Relaxed structures from a DFT study of the reaction BH3(g) → BH2* + H* (dissociative adsorption; BH2 goes to the C atom and H to the Si atom) at the two atoms of one dimer (bare Si and bare C) on clean Si(001)-2×1

They can include metastable forms and reference structures, such as a clean host or a free molecule. Learned potentials proposed many of the starting structures, and made any amorphous part.

A slab (BCH35Si111), relaxed in r2SCAN+rVV10 with the first 64 atoms held:
148
Lattice="15.3748 0 0 0 15.3748 0 0 0 25" pbc="T T F"
H 1.922 0.789 6
H 5.766 0.789 6
H 9.609 0.789 6
H 13.453 0.789 6
H 1.922 3.055 6
H 5.766 3.055 6
H 9.609 3.055 6
H 13.453 3.055 6
H 1.922 4.633 6
H 5.766 4.633 6
H 9.609 4.633 6
H 13.453 4.633 6
H 1.922 6.899 6
H 5.766 6.899 6
H 9.609 6.899 6
H 13.453 6.899 6
H 1.922 8.476 6
H 5.766 8.476 6
H 9.609 8.476 6
H 13.453 8.476 6
H 1.922 10.742 6
H 5.766 10.742 6
H 9.609 10.742 6
H 13.453 10.742 6
H 1.922 12.32 6
H 5.766 12.32 6
H 9.609 12.32 6
H 13.453 12.32 6
H 1.922 14.586 6
H 5.766 14.586 6
H 9.609 14.586 6
H 13.453 14.586 6
Si 1.922 1.922 6.968
Si 5.766 1.922 6.968
Si 9.609 1.922 6.968
Si 13.453 1.922 6.968
Si 1.922 5.766 6.968
Si 5.766 5.766 6.968
Si 9.609 5.766 6.968
Si 13.453 5.766 6.968
Si 1.922 9.609 6.968
Si 5.766 9.609 6.968
Si 9.609 9.609 6.968
Si 13.453 9.609 6.968
Si 1.922 13.453 6.968
Si 5.766 13.453 6.968
Si 9.609 13.453 6.968
Si 13.453 13.453 6.968
Si 0 1.922 8.327
Si 3.844 1.922 8.327
Si 7.687 1.922 8.327
Si 11.531 1.922 8.327
Si 0 5.766 8.327
Si 3.844 5.766 8.327
Si 7.687 5.766 8.327
Si 11.531 5.766 8.327
Si 0 9.609 8.327
Si 3.844 9.609 8.327
Si 7.687 9.609 8.327
Si 11.531 9.609 8.327
Si 0 13.453 8.327
Si 3.844 13.453 8.327
Si 7.687 13.453 8.327
Si 11.531 13.453 8.327
Si 3.908 0 9.684
Si 7.675 0 9.691
Si 11.586 0 9.689
Si 15.35 0 9.691
Si 3.864 3.847 9.693
Si 7.619 3.843 9.679
Si 11.562 3.84 9.675
Si 15.304 3.85 9.692
Si 3.911 7.687 9.684
Si 7.659 7.687 9.672
Si 11.598 7.687 9.672
Si 15.371 7.687 9.678
Si 3.864 11.527 9.692
Si 7.619 11.532 9.679
Si 11.562 11.534 9.675
Si 15.303 11.525 9.692
Si 1.951 0 10.939
Si 1.889 3.847 10.944
Si 9.591 3.808 10.905
Si 1.959 7.688 10.944
Si 9.632 7.688 10.905
Si 1.889 11.528 10.943
Si 9.59 11.567 10.905
Si 9.637 0.001 10.963
Si 5.796 0 11.147
Si 5.797 7.688 11.146
Si 13.491 7.688 11.118
Si 13.468 0 11.154
Si 5.745 3.855 11.158
Si 13.411 3.862 11.165
Si 5.745 11.52 11.158
Si 13.41 11.513 11.166
Si 9.584 5.73 12.182
Si 9.584 9.645 12.182
Si 1.92 1.921 12.266
Si 9.607 1.927 12.28
Si 1.919 5.767 12.274
Si 1.919 9.608 12.275
Si 9.606 13.449 12.279
Si 1.92 13.453 12.266
Si 5.769 1.927 12.556
Si 13.443 1.931 12.562
Si 5.79 5.783 12.576
Si 13.418 5.812 12.569
Si 5.79 9.592 12.576
Si 13.418 9.563 12.569
Si 5.769 13.448 12.557
Si 13.443 13.444 12.563
Si 3.736 1.818 13.801
Si 11.41 1.891 13.816
Si 0.105 2.027 13.803
Si 7.797 2.043 13.812
Si 0.092 5.672 13.806
Si 7.869 5.671 13.783
Si 3.742 5.879 13.811
Si 11.33 6.047 13.754
Si 11.33 9.328 13.755
Si 3.743 9.498 13.811
Si 0.092 9.703 13.807
Si 7.868 9.703 13.784
Si 0.105 13.345 13.803
Si 7.797 13.33 13.812
Si 11.409 13.484 13.815
Si 3.735 13.558 13.801
Si 0.996 -0.001 14.536
Si 8.663 -0.001 14.532
Si 2.855 3.85 14.539
Si 0.997 7.687 14.548
C 10.726 7.687 14.549
Si 2.853 11.527 14.538
Si 10.516 3.97 14.579
Si 8.784 7.687 14.638
Si 10.515 11.405 14.578
Si 10.879 0 15.215
Si 3.221 0.001 15.26
Si 0.628 3.848 15.25
Si 8.3 3.869 15.269
Si 3.218 7.689 15.275
Si 0.626 11.526 15.255
Si 8.299 11.505 15.27
B 10.44 7.687 16.147
H 8.923 7.686 16.211
H 10.57 6.655 16.744
H 10.569 8.719 16.745
